Relaxed structures from a DFT study of an interstitial O2 molecule in amorphous In-Ga-Zn oxide (In:Ga:Zn = 3:1:1)

They can include metastable forms and reference structures, such as a clean host or a free molecule. Learned potentials proposed many of the starting structures, and made any amorphous part.

A periodic cell (Ga14In42O100Zn14, net moment 2 μB), relaxed in r2SCAN:
170
Lattice="12.9995 0 0 0 12.9995 0 0 0 12.9995" pbc="T T T"
O 12.481 2.341 0.144
O 5.003 5.548 0.072
O 2.401 2.435 0.153
In 0.797 4.047 0.336
In 1.693 11.341 0.404
O 8.108 6.655 0.462
In 9.094 4.568 0.568
O 8.669 9.411 0.637
O 8.976 12.425 0.636
O 9.736 2.561 0.728
In 12.747 8.882 0.821
Zn 3.803 1.201 0.895
In 5.629 3.849 1.057
Zn 6.921 8.551 1.07
O 3.577 10.42 1.065
O 11.353 10.763 1.09
Ga 5.236 11.283 1.107
O 2.425 4.862 1.322
O 0.256 6.916 1.389
O 10.944 7.913 1.541
O 0.957 0.031 1.715
Zn 4.856 6.674 1.689
O 3.101 7.727 1.817
O 4.835 12.888 1.818
In 11.432 2.392 1.92
O 7.452 4.226 1.958
O 12.472 4.402 2.044
O 0.889 10.206 2.009
O 6.531 10.389 2.028
Ga 1.826 6.395 2.108
Ga 11.592 6.198 2.211
Ga 9.047 0.013 2.338
O 4.506 2.51 2.262
O 9.917 5.335 2.362
In 9.969 9.677 2.376
O 10.834 0.47 2.622
O 6.38 7.462 2.646
In 12.324 11.893 2.614
O 7.726 1.151 2.941
O 4.763 5.144 2.949
In 8.233 6.469 2.861
In 2.769 9.655 2.979
In 3.07 3.877 3.156
O 9.012 11.406 3.428
In 5.57 0.987 3.475
In 8.019 3.171 3.587
O 9.178 8.214 3.642
In 1.787 0.505 3.661
O 1.468 2.619 3.726
O 1.604 5.601 3.781
O 11.177 2.957 3.902
O 11.622 10.281 3.947
O 11.812 6.58 4.04
In 7.064 10.794 3.998
O 2.384 11.467 4.067
In 12.975 4.07 4.157
Zn 5.838 8.135 4.37
O 1.528 8.737 4.45
O 4.328 9.446 4.422
O 0.043 12.687 4.547
O 3.676 0.876 4.589
O 7.645 5.233 4.555
O 6.165 2.799 4.675
O 5.825 12.253 4.667
In 5.514 4.988 4.898
Zn 10.309 11.324 5.024
In 0.575 6.96 5.057
In 10.667 8.069 5.147
Ga 10.51 1.928 5.248
O 7.046 9.261 5.294
In 0.625 10.49 5.287
O 8.814 2.601 5.412
O 3.564 4.096 5.378
In 3.938 11.747 5.482
O 10.267 0.141 5.835
O 5.089 6.917 5.753
In 3.335 8.429 5.997
O 0.092 4.856 6.137
In 3.303 2.165 6.202
Zn 8.762 5.082 6.166
O 9.879 9.827 6.183
Ga 6.973 2.386 6.316
O 11.897 2.247 6.431
O 9.467 6.928 6.441
O 12.406 8.173 6.428
O 2.02 6.948 6.546
In 12.746 0.316 6.615
Zn 8.263 8.644 6.603
O 2.482 10.307 6.553
O 1.847 0.702 6.685
O 12.469 11.248 6.864
O 7.356 0.733 7.055
In 2.639 5.064 7.118
O 5.157 2.201 7.227
O 7.311 3.994 7.247
Ga 9.116 0.298 7.298
Ga 11.903 3.948 7.254
O 10.119 4.36 7.397
O 4.333 12.091 7.522
O 6.045 10.168 7.598
O 7.092 10.769 7.551
In 5.606 7.019 7.945
O 2.322 3.148 7.986
O 4.545 5.273 7.995
In 10.922 10.426 8.005
O 7.497 7.608 8.094
In 0.127 7.265 8.162
O 3.971 8.417 8.17
In 5.607 0.504 8.399
Zn 5.574 3.786 8.447
O 9.438 11.878 8.398
In 3.159 10.52 8.507
O 9.58 1.521 8.642
In 9.53 6.867 8.586
O 12.748 0.643 8.762
In 1.954 1.076 8.751
O 9.679 8.992 8.808
In 8.744 3.434 8.856
O 1.625 5.918 8.875
O 12.404 3.699 9.009
O 11.518 6.556 9.256
O 1.167 8.754 9.252
Zn 2.683 7.518 9.434
O 1.954 12.001 9.429
Zn 11.462 1.875 9.476
O 6.714 2.78 9.628
O 3.984 0.983 9.8
O 8.939 5.26 9.818
O 6.727 12.511 9.833
In 1.363 4.08 9.855
O 11.845 10.674 9.948
Zn 0.089 12.088 9.908
Ga 8.548 9.371 10.169
O 6.724 9.538 10.207
In 8.835 12.839 10.171
O 5.843 6.364 10.364
O 4.187 10.661 10.435
O 1.518 2.021 10.61
O 10.427 3.004 10.743
O 3.421 4.333 10.68
In 11.348 4.935 10.656
Zn 0.056 9.216 10.724
Ga 5.947 11.115 10.697
Zn 3.32 12.355 10.797
O 8.758 7.742 10.973
Zn 5.611 8.219 11.008
O 3.501 7.372 11.166
O 10.683 0.248 11.274
In 3.561 2.391 11.331
O 8.982 10.886 11.264
Ga 6.889 2.509 11.435
Ga 4.351 5.718 11.377
In 7.653 5.987 11.35
O 0.314 4.825 11.504
O 8.225 1.3 11.557
O 11.599 8.982 12.02
In 11.118 11.254 12.006
O 0.181 12.111 12.007
Ga 9.963 1.783 12.081
O 7.474 4.088 12.212
O 10.501 5.663 12.415
O 1.4 9.407 12.366
In 0.911 1.026 12.53
O 5.341 2.332 12.467
O 6.272 11.357 12.519
O 2.88 12.889 12.545
In 9.926 7.709 12.698
In 3.297 8.64 12.834
O 5.38 8.445 12.895
Ga 8.06 11.046 12.989

A periodic cell (Ga14In42O100Zn14, net moment 2 μB), relaxed in HSE06:
170
Lattice="12.9995 0 0 0 12.9995 0 0 0 12.9995" pbc="T T T"
O 2.424 2.43 0.123
O 4.965 5.532 0.088
O 12.53 2.319 0.187
In 0.796 4.031 0.336
In 1.684 11.332 0.417
O 8.107 6.649 0.473
In 9.086 4.579 0.576
O 8.94 12.437 0.649
O 9.767 2.591 0.702
O 8.662 9.415 0.67
In 12.737 8.885 0.825
Zn 3.837 1.206 0.859
In 5.632 3.847 1.038
Zn 6.906 8.558 1.095
O 3.561 10.41 1.081
O 11.347 10.776 1.087
Ga 5.221 11.27 1.11
O 2.397 4.844 1.334
O 0.245 6.924 1.387
O 10.943 7.917 1.538
O 0.957 0.012 1.731
Zn 4.852 6.67 1.699
O 3.078 7.714 1.824
O 4.844 12.889 1.799
In 11.426 2.393 1.916
O 7.448 4.191 1.94
O 12.466 4.408 2.04
O 0.882 10.193 2.01
Ga 1.805 6.381 2.105
O 6.491 10.373 2.05
O 4.52 2.516 2.246
Ga 11.593 6.206 2.223
Ga 9.038 0.002 2.348
O 9.914 5.347 2.358
In 9.986 9.672 2.394
O 10.821 0.474 2.612
In 12.308 11.912 2.606
O 6.389 7.443 2.661
O 7.713 1.138 2.942
In 8.244 6.477 2.871
O 4.754 5.139 2.957
In 2.739 9.64 2.992
In 3.084 3.874 3.15
O 9 11.394 3.429
In 5.559 0.983 3.454
In 7.981 3.154 3.575
In 1.788 0.509 3.651
O 1.497 2.619 3.709
O 9.211 8.198 3.656
O 1.592 5.602 3.777
O 11.241 2.911 3.904
O 11.62 10.329 3.922
O 11.826 6.61 4.035
In 7.057 10.807 3.986
In 0.003 4.057 4.132
O 2.393 11.472 4.061
Zn 5.821 8.138 4.377
O 4.286 9.401 4.419
O 7.64 5.216 4.533
O 1.486 8.766 4.491
O 3.667 0.883 4.585
O 5.804 12.249 4.636
O 0.065 12.695 4.557
O 6.157 2.785 4.67
In 5.519 4.995 4.883
Zn 10.303 11.303 5.036
In 0.579 6.944 5.077
Ga 10.512 1.908 5.234
In 10.665 8.015 5.182
O 7.046 9.278 5.269
In 0.639 10.545 5.268
O 8.822 2.6 5.369
O 3.587 4.095 5.387
In 3.934 11.781 5.468
O 10.229 0.13 5.823
O 5.113 6.902 5.764
In 3.303 8.451 6.009
O 0.057 4.825 6.097
In 3.318 2.172 6.202
Zn 8.765 5.047 6.151
O 9.907 9.79 6.196
Ga 6.978 2.375 6.298
O 11.869 2.2 6.455
O 2.067 6.912 6.507
O 9.438 6.901 6.456
O 12.381 8.062 6.466
In 12.771 0.312 6.627
Zn 8.254 8.628 6.569
O 2.507 10.351 6.555
O 1.857 0.731 6.7
O 12.453 11.247 6.845
O 7.364 0.742 7.059
In 2.702 5.072 7.139
O 5.163 2.205 7.223
Ga 11.902 3.92 7.233
O 7.324 3.97 7.228
Ga 9.12 0.299 7.305
O 10.12 4.317 7.379
O 7.061 10.823 7.522
O 4.375 12.138 7.49
O 6.074 10.166 7.607
In 5.599 7.057 7.926
O 2.348 3.163 7.985
O 4.575 5.304 8.037
In 10.918 10.429 8.017
O 7.481 7.642 8.094
In 0.078 7.202 8.202
O 3.959 8.446 8.16
In 5.623 0.535 8.414
Zn 5.607 3.796 8.421
O 9.442 11.88 8.404
In 3.246 10.596 8.474
In 9.5 6.877 8.592
O 9.577 1.516 8.652
O 12.769 0.638 8.764
In 1.963 1.095 8.755
In 8.749 3.429 8.835
O 9.704 8.986 8.842
O 1.626 5.911 8.853
O 12.419 3.698 8.988
O 11.467 6.512 9.273
O 1.084 8.682 9.271
Zn 11.473 1.884 9.446
Zn 2.658 7.551 9.44
O 1.981 12.013 9.405
O 6.729 2.786 9.621
O 3.991 1.007 9.803
In 1.36 4.088 9.847
O 8.884 5.26 9.776
O 6.744 12.531 9.835
Zn 0.118 12.08 9.907
O 11.849 10.687 9.954
Ga 8.561 9.371 10.188
O 6.74 9.553 10.227
In 8.848 12.839 10.178
O 5.85 6.387 10.414
O 4.223 10.716 10.395
O 1.529 2.032 10.602
O 10.446 3.004 10.733
O 3.403 4.363 10.691
In 11.349 4.921 10.668
Zn 0.024 9.199 10.741
Ga 5.976 11.136 10.704
Zn 3.32 12.378 10.797
O 8.746 7.747 10.999
Zn 5.631 8.236 11.045
O 3.486 7.39 11.173
O 10.672 0.242 11.293
In 3.566 2.428 11.309
In 7.668 5.979 11.345
O 8.991 10.888 11.277
Ga 6.899 2.522 11.425
Ga 4.346 5.744 11.385
O 8.231 1.312 11.544
O 0.304 4.795 11.504
O 11.578 8.99 12.041
In 11.132 11.26 12.007
O 0.191 12.119 12.011
Ga 9.959 1.792 12.066
O 7.477 4.095 12.208
O 5.343 2.347 12.443
O 10.454 5.665 12.383
O 1.393 9.406 12.385
In 0.941 1.021 12.525
O 6.277 11.337 12.531
O 2.868 12.864 12.554
In 9.911 7.707 12.716
O 5.353 8.443 12.924
In 3.276 8.626 12.859
Ga 8.069 11.041 12.997

A periodic cell (Ga14In42O100Zn14, charge -1, net moment 1 μB), relaxed in r2SCAN:
170
Lattice="12.9995 0 0 0 12.9995 0 0 0 12.9995" pbc="T T T"
O 12.508 2.325 0.117
O 2.404 2.451 0.103
O 5.103 5.553 0.093
In 0.823 4.043 0.346
O 8.163 6.571 0.528
In 1.654 11.377 0.481
In 9.168 4.545 0.6
O 8.956 12.387 0.626
O 9.801 2.534 0.715
O 8.613 9.425 0.669
In 12.735 8.874 0.817
Zn 3.742 1.223 0.93
Ga 5.232 11.331 1.048
In 5.62 3.857 1.099
O 3.57 10.465 1.075
O 11.353 10.734 1.072
Zn 6.867 8.668 1.226
O 2.449 4.873 1.311
O 0.253 6.915 1.375
O 10.919 7.906 1.54
Zn 4.835 6.733 1.661
O 4.914 12.959 1.733
O 0.933 0.017 1.812
O 3.098 7.787 1.758
In 11.499 2.301 1.912
O 7.473 4.194 1.942
O 12.454 4.4 2.01
Ga 1.863 6.433 2.055
O 0.876 10.179 2.062
O 6.446 10.44 2.088
Ga 11.6 6.206 2.205
O 4.482 2.539 2.263
Ga 9.019 12.991 2.325
O 9.944 5.311 2.409
In 9.92 9.677 2.372
O 10.815 0.411 2.615
In 12.312 11.82 2.638
O 6.37 7.465 2.69
In 8.234 6.46 2.826
O 4.743 5.175 2.944
O 7.728 1.15 2.952
In 2.79 9.659 3
In 3.052 3.881 3.179
O 8.939 11.412 3.445
In 5.548 1.013 3.459
O 1.384 2.646 3.584
In 8.014 3.171 3.586
O 9.11 8.222 3.647
O 1.61 5.64 3.745
In 1.694 0.536 3.845
O 11.221 2.884 3.887
O 11.465 10.167 3.919
O 11.833 6.615 4.028
In 12.963 4.103 4.116
In 6.99 10.841 4.053
O 2.419 11.479 4.194
Zn 5.883 8.136 4.428
O 4.326 9.37 4.421
O 3.651 0.982 4.481
O 7.64 5.238 4.533
O 1.548 8.786 4.531
O 12.944 12.536 4.568
O 6.183 2.821 4.689
O 5.767 12.314 4.694
In 5.513 5.01 4.878
In 0.6 6.982 5.045
Zn 10.247 11.298 5.013
In 10.688 8.143 5.092
Ga 10.478 1.918 5.235
O 8.829 2.672 5.422
O 3.588 4.07 5.383
O 6.971 9.359 5.415
In 0.752 10.543 5.403
In 3.95 11.809 5.646
O 10.245 0.118 5.843
O 5.148 6.916 5.821
In 3.386 8.422 6.049
O 0.084 4.841 6.107
Zn 8.772 5.101 6.135
In 3.468 2.075 6.245
O 9.86 9.833 6.242
O 9.459 6.968 6.349
O 1.581 0.901 6.408
Ga 7.012 2.475 6.353
O 11.753 2.243 6.513
O 12.408 8.147 6.456
In 12.609 0.302 6.627
O 2.042 6.914 6.55
Zn 8.238 8.674 6.614
O 2.575 10.326 6.703
O 12.501 11.211 6.938
O 7.354 0.771 7.041
In 2.715 5.01 7.116
Ga 11.913 3.958 7.247
O 3.916 0.167 7.295
Ga 9.081 0.258 7.311
O 5.307 2.435 7.287
O 7.428 4.073 7.302
O 5.502 10.965 7.251
O 10.16 4.497 7.449
O 2.438 3.075 8.003
In 10.928 10.386 8.039
O 4.558 5.345 8.096
In 5.666 7.067 8.051
In 0.207 7.207 8.125
O 7.579 7.633 8.137
O 3.917 8.262 8.253
In 5.634 0.656 8.439
In 9.649 6.782 8.444
O 4.915 10.933 8.434
O 9.366 11.802 8.39
Zn 5.67 3.917 8.529
In 2.095 0.918 8.556
O 9.582 1.485 8.641
O 12.786 0.615 8.751
O 1.621 5.795 8.844
In 2.855 10.128 8.79
In 8.819 3.447 8.9
O 9.832 8.872 8.937
O 12.423 3.662 8.994
O 11.603 6.539 9.245
O 1.254 8.68 9.314
Zn 11.482 1.849 9.435
O 1.979 11.931 9.436
Zn 2.739 7.244 9.52
O 6.779 2.815 9.665
In 1.409 3.94 9.823
O 8.996 5.326 9.818
O 6.697 12.533 9.841
O 4.084 0.879 9.932
Zn 0.103 12.131 9.947
O 6.71 9.573 10.031
O 11.899 10.665 9.956
Ga 8.534 9.357 10.082
In 8.8 12.808 10.171
O 5.852 6.419 10.443
O 1.6 1.891 10.507
Ga 5.815 11.072 10.545
In 11.41 4.928 10.649
O 10.421 3.004 10.7
O 3.482 4.311 10.686
Zn 0.057 9.203 10.755
O 4.031 10.461 10.8
Zn 3.312 12.294 10.846
O 10.682 0.233 11.239
O 8.402 7.883 11.189
Zn 6.138 8.22 11.245
O 8.999 10.854 11.229
In 3.611 2.364 11.317
O 3.256 7.2 11.337
Ga 4.353 5.729 11.446
In 7.694 5.893 11.364
Ga 6.916 2.484 11.47
O 0.359 4.727 11.47
O 8.241 1.263 11.576
O 11.556 8.945 12.011
In 11.117 11.242 11.998
O 0.161 12.124 12.022
Ga 9.979 1.775 12.054
O 7.603 4.029 12.206
In 0.934 1.04 12.442
O 10.494 5.69 12.359
O 1.359 9.47 12.37
O 6.252 11.266 12.439
O 5.374 2.368 12.488
In 3.369 8.815 12.65
O 2.839 12.89 12.581
In 9.864 7.719 12.711
Ga 8.042 11.036 12.91
O 5.408 8.403 12.962

A periodic cell (Ga14In42O100Zn14, charge -1, net moment 1 μB), relaxed in HSE06:
170
Lattice="12.9995 0 0 0 12.9995 0 0 0 12.9995" pbc="T T T"
O 2.423 2.44 0.072
O 5.038 5.525 0.132
O 12.561 2.29 0.17
In 0.819 4.016 0.349
In 1.649 11.365 0.491
In 9.155 4.561 0.602
O 8.17 6.586 0.554
O 8.912 12.401 0.638
O 9.833 2.57 0.676
O 8.608 9.433 0.687
In 12.723 8.877 0.827
Zn 3.754 1.212 0.905
In 5.625 3.837 1.087
O 3.547 10.439 1.1
O 11.352 10.748 1.068
Ga 5.212 11.302 1.054
Zn 6.86 8.649 1.226
O 2.412 4.842 1.342
O 0.242 6.919 1.377
O 10.92 7.912 1.534
Zn 4.832 6.701 1.703
O 4.901 12.937 1.726
O 3.072 7.751 1.785
O 0.943 12.976 1.84
In 11.478 2.296 1.908
O 7.473 4.147 1.92
O 12.454 4.401 2.018
Ga 1.828 6.402 2.074
O 0.869 10.163 2.066
O 6.414 10.413 2.097
Ga 11.601 6.216 2.227
O 4.491 2.526 2.252
Ga 9.001 12.981 2.336
O 9.947 5.319 2.398
In 9.923 9.679 2.377
O 10.799 0.407 2.609
In 12.3 11.823 2.649
O 6.379 7.438 2.696
In 8.254 6.473 2.832
O 7.706 1.142 2.949
O 4.738 5.147 2.968
In 2.75 9.644 3.028
In 3.068 3.865 3.186
In 5.533 0.995 3.444
O 8.91 11.407 3.446
O 1.425 2.629 3.595
In 7.978 3.154 3.578
O 9.139 8.215 3.646
In 1.712 0.519 3.819
O 1.59 5.635 3.762
O 11.27 2.842 3.886
O 11.434 10.209 3.892
O 11.832 6.683 4.024
In 6.973 10.835 4.038
In 12.995 4.065 4.096
O 2.44 11.472 4.214
Zn 5.864 8.11 4.431
O 4.277 9.28 4.409
O 3.647 0.979 4.497
O 7.642 5.222 4.505
O 1.499 8.803 4.576
O 12.978 12.542 4.58
O 6.172 2.808 4.688
O 5.747 12.3 4.665
In 5.523 4.994 4.877
Zn 10.223 11.3 5.012
In 0.583 6.962 5.075
In 10.682 8.14 5.114
Ga 10.48 1.911 5.229
O 8.829 2.654 5.384
O 3.602 4.068 5.404
O 6.983 9.34 5.364
In 0.783 10.579 5.435
In 3.95 11.849 5.659
O 10.228 0.119 5.842
O 5.163 6.876 5.83
O 0.043 4.828 6.054
Zn 8.776 5.104 6.113
In 3.351 8.428 6.06
O 9.875 9.83 6.25
In 3.464 2.082 6.255
Ga 7.009 2.464 6.34
O 9.447 6.971 6.361
O 1.591 0.914 6.457
O 11.743 2.222 6.52
O 2.056 6.89 6.54
O 12.388 8.088 6.493
In 12.627 0.308 6.633
Zn 8.228 8.696 6.61
O 2.588 10.342 6.717
O 12.487 11.219 6.933
O 7.353 0.776 7.047
In 2.768 5.027 7.141
Ga 11.91 3.954 7.219
O 5.506 10.953 7.161
O 3.928 0.179 7.306
Ga 9.082 0.273 7.315
O 5.308 2.435 7.286
O 7.429 4.064 7.266
O 10.159 4.475 7.414
O 2.446 3.103 8.008
In 5.666 7.086 8.003
In 10.919 10.406 8.049
O 4.578 5.371 8.142
O 7.561 7.658 8.134
In 0.207 7.216 8.164
O 3.922 8.271 8.234
O 4.981 10.902 8.346
In 5.634 0.672 8.444
In 9.65 6.814 8.44
O 9.376 11.828 8.4
Zn 5.698 3.928 8.501
In 2.096 0.939 8.567
O 9.577 1.503 8.636
O 12.783 0.62 8.75
O 1.627 5.814 8.849
In 2.905 10.161 8.792
In 8.823 3.459 8.856
O 9.816 8.895 8.933
O 12.433 3.687 8.967
O 11.592 6.542 9.251
O 1.272 8.698 9.316
Zn 11.487 1.878 9.395
O 1.984 11.951 9.418
Zn 2.746 7.271 9.529
O 6.807 2.846 9.654
In 1.403 3.959 9.818
O 8.985 5.331 9.757
O 6.702 12.542 9.83
O 4.091 0.917 9.932
Zn 0.109 12.129 9.934
O 11.903 10.665 9.957
Ga 8.539 9.357 10.112
O 6.723 9.576 10.082
In 8.803 12.81 10.181
O 1.604 1.908 10.496
O 5.879 6.405 10.494
In 11.409 4.931 10.641
Ga 5.843 11.089 10.562
O 10.447 3.011 10.686
O 3.462 4.336 10.699
O 4.062 10.532 10.716
Zn 0.076 9.217 10.77
Zn 3.31 12.328 10.836
O 8.444 7.879 11.197
Zn 6.075 8.215 11.245
O 9.002 10.862 11.243
O 10.665 0.222 11.258
In 3.619 2.399 11.301
In 7.751 5.907 11.334
O 3.298 7.22 11.337
Ga 6.934 2.519 11.453
O 0.34 4.697 11.477
Ga 4.369 5.729 11.459
O 8.245 1.286 11.554
Ga 9.98 1.788 12.028
O 11.565 8.954 12.023
In 11.129 11.244 11.999
O 0.17 12.124 12.022
O 7.61 4.064 12.191
O 10.428 5.696 12.304
In 0.956 1.033 12.412
O 1.367 9.453 12.397
O 5.387 2.391 12.46
O 6.25 11.264 12.454
O 2.823 12.867 12.587
In 9.868 7.724 12.727
In 3.323 8.727 12.763
Ga 8.04 11.034 12.922
O 5.38 8.412 12.977

A periodic cell (Ga14In42O100Zn14, charge -2), relaxed in r2SCAN:
170
Lattice="12.9995 0 0 0 12.9995 0 0 0 12.9995" pbc="T T T"
O 2.454 2.464 0.041
O 12.545 2.323 0.121
O 5.091 5.564 0.112
In 0.856 4.04 0.36
O 8.168 6.541 0.51
In 1.663 11.388 0.502
In 9.212 4.544 0.625
O 8.95 12.371 0.615
O 9.84 2.533 0.71
O 8.579 9.423 0.664
Zn 3.824 1.261 0.841
In 12.742 8.879 0.835
In 5.779 3.842 0.932
Ga 5.229 11.342 1.018
O 3.569 10.471 1.113
O 11.353 10.731 1.066
Zn 6.83 8.7 1.274
O 2.457 4.864 1.353
O 0.276 6.938 1.419
O 10.917 7.912 1.53
Zn 4.805 6.686 1.725
O 4.928 12.972 1.698
O 0.936 0.008 1.827
O 3.106 7.798 1.821
In 11.55 2.3 1.922
O 7.512 4.25 1.981
O 12.434 4.429 1.984
O 4.639 2.597 2.113
Ga 1.884 6.424 2.107
O 0.885 10.188 2.096
O 6.415 10.466 2.11
Ga 11.607 6.226 2.213
Ga 9.026 0.016 2.301
O 9.949 5.341 2.429
In 9.893 9.679 2.357
O 10.824 0.415 2.602
In 12.319 11.804 2.634
O 6.348 7.474 2.717
In 8.209 6.45 2.829
O 7.724 1.168 2.925
O 4.688 5.194 3.034
In 2.807 9.687 3.036
In 3.129 3.742 3.158
In 5.527 1.051 3.414
O 1.31 2.662 3.408
O 8.932 11.447 3.435
In 7.971 3.182 3.613
O 9.084 8.22 3.629
O 1.59 5.656 3.788
In 1.684 0.57 3.913
O 11.263 2.885 3.895
O 11.41 10.136 3.889
O 11.819 6.651 4.035
In 0.001 4.13 4.092
In 6.983 10.937 4.053
O 3.597 1.383 4.242
O 2.486 11.533 4.28
Zn 5.906 8.192 4.456
O 4.331 9.441 4.523
O 7.606 5.257 4.555
O 1.569 8.803 4.558
O 12.935 12.463 4.562
O 6.165 2.816 4.715
O 5.693 12.373 4.68
In 5.481 5.037 4.935
In 0.583 7.012 5.05
Zn 10.244 11.298 4.994
In 10.667 8.168 5.077
Ga 10.48 1.931 5.221
O 8.83 2.659 5.411
O 3.57 4.087 5.417
O 7.006 9.435 5.395
In 0.814 10.563 5.451
O 10.282 0.115 5.827
In 4.058 11.552 5.756
O 5.157 6.974 5.851
O 0.076 4.839 6.108
Zn 8.741 5.124 6.137
In 3.401 8.354 6.106
O 1.487 1.057 6.213
In 3.481 2.076 6.202
O 9.86 9.85 6.247
O 9.447 6.989 6.342
Ga 7.003 2.417 6.362
O 12.39 8.16 6.473
In 12.589 0.311 6.593
O 11.688 2.245 6.562
O 2.004 6.898 6.581
Zn 8.217 8.694 6.624
O 2.576 10.23 6.777
O 7.39 0.697 6.971
O 12.536 11.22 6.965
O 3.724 0.163 7.149
In 2.684 4.985 7.133
Ga 11.9 3.971 7.238
Ga 9.117 0.251 7.3
O 5.323 2.28 7.318
O 7.413 4.038 7.265
O 10.149 4.536 7.445
O 5.525 11.155 7.397
O 2.436 3.043 8.019
O 4.59 5.281 8.019
In 10.952 10.373 8.036
In 5.666 7.029 8.132
In 0.212 7.202 8.126
O 7.58 7.606 8.128
In 5.567 0.309 8.235
O 3.911 8.197 8.319
In 9.653 6.783 8.438
O 9.415 11.809 8.389
In 2.096 0.894 8.508
Zn 5.644 3.819 8.496
O 9.582 1.493 8.631
O 12.814 0.62 8.714
O 4.764 11.091 8.674
In 8.826 3.466 8.872
O 1.613 5.769 8.864
O 9.827 8.873 8.931
In 2.882 10.08 8.866
O 12.416 3.668 8.985
O 11.606 6.539 9.246
O 1.245 8.651 9.35
Zn 11.486 1.852 9.396
O 1.959 11.906 9.426
Zn 2.704 7.212 9.582
O 6.871 2.984 9.697
O 4.073 0.821 9.832
In 1.4 3.91 9.832
O 9.016 5.329 9.837
O 6.713 12.54 9.842
Zn 0.102 12.139 9.944
O 6.707 9.543 10.031
O 11.907 10.661 9.96
Ga 8.53 9.351 10.082
In 8.794 12.802 10.159
Ga 5.759 11.044 10.447
O 1.596 1.863 10.487
O 5.849 6.418 10.464
O 10.441 3.002 10.698
O 3.5 4.307 10.665
In 11.42 4.926 10.65
Zn 0.055 9.201 10.777
Zn 3.304 12.276 10.82
O 3.972 10.394 10.93
O 10.696 0.224 11.221
In 3.632 2.326 11.209
O 8.396 7.869 11.185
O 9.008 10.844 11.222
Zn 6.182 8.221 11.299
Ga 6.945 2.453 11.425
In 7.697 5.856 11.373
O 3.224 7.175 11.393
O 0.366 4.714 11.477
Ga 4.342 5.723 11.466
O 8.277 1.261 11.576
Ga 10.019 1.77 12.046
O 11.551 8.939 12.018
In 11.124 11.241 11.995
O 0.168 12.129 12.025
O 7.535 4.001 12.302
In 0.972 1.038 12.448
O 5.382 2.299 12.388
O 10.502 5.686 12.359
O 1.349 9.473 12.4
O 6.235 11.248 12.407
In 3.386 8.85 12.641
O 2.858 12.877 12.568
In 9.855 7.716 12.711
Ga 8.022 11.035 12.88
O 5.408 8.397 12.989
